Relaxed surfaces of LiRbK2Ge2Si2 (Pnma)

Miller indices refer to the conventional cell with roughly a = 7.8 Å, b = 9.8 Å, c = 12.4 Å. A slab's termination, or an adsorbate's site, needn't be the most stable one. Unless it was free, the lattice is the bulk crystal's, which may come from another functional.

A (012) slab (16 Ge, 16 K, 8 Li, 8 Rb and 16 Si atoms), relaxed in r2SCAN:
64
Lattice="7.7935 0 0 0 23.2586 0 0 0 29.0511" pbc="T T F"
Li 0.727 0.397 7.603
Ge 1.335 2.802 8.115
Rb 5.131 2.926 8.092
K 2.396 5.849 8.925
Si 2.483 0.852 9.279
Ge 0.076 1.355 9.929
K 4.64 21.761 10.218
Si 2.032 2.794 10.498
Si 5.46 5.636 10.463
Li 7.633 4.177 10.583
Ge 7.582 6.877 10.794
Rb 6.86 18.491 10.973
Ge 2.87 18.802 11.019
K 2.361 9.148 11.059
K 1.24 21.765 11.581
Si 1.915 16.639 11.669
Si 5.443 7.607 11.792
K 5.092 2.199 12.003
Ge 6.487 5.52 12.765
Ge 3.985 17.289 12.82
K 6.868 15.109 12.896
Rb 2.652 5.501 12.996
Li 7.647 8.13 13.219
Si 6.091 21.586 13.228
Si 1.788 18.45 13.283
Li 3.937 19.947 13.321
Rb 5.071 10.955 13.521
K 1.118 1.724 13.592
Ge 1.144 11.006 13.568
Ge 3.898 22.704 13.589
K 2.669 14.214 13.969
Si 2.122 8.86 14.421
Si 6.019 0.242 14.63
K 6.566 18.146 15.082
K 5.015 7.377 15.459
Ge 0.001 9.656 15.462
Rb 1.175 21.405 15.53
Ge 5.04 21.354 15.483
Li 0.04 12.412 15.73
Li 3.751 0.971 15.832
Si 2.194 10.774 15.823
Si 5.685 13.909 15.768
Rb 6.549 3.6 16.055
Ge 0.089 15.07 16.231
K 2.971 17.251 16.155
Ge 2.59 3.581 16.287
K 1.195 6.902 17.048
Si 1.546 1.494 17.259
Si 5.812 15.721 17.382
K 5.137 10.594 17.47
Ge 6.767 13.558 18.032
K 6.258 23.212 17.992
Rb 2.963 13.868 18.079
Ge 3.685 2.224 18.257
Li 3.737 4.924 18.468
Si 1.563 3.465 18.588
Si 5.929 6.307 18.553
K 0.743 10.598 18.833
Ge 3.972 7.746 19.122
Si 6.379 8.249 19.773
K 6.293 3.252 20.126
Ge 5.232 6.299 20.936
Rb 1.235 6.175 20.959
Li 4.623 8.704 21.449
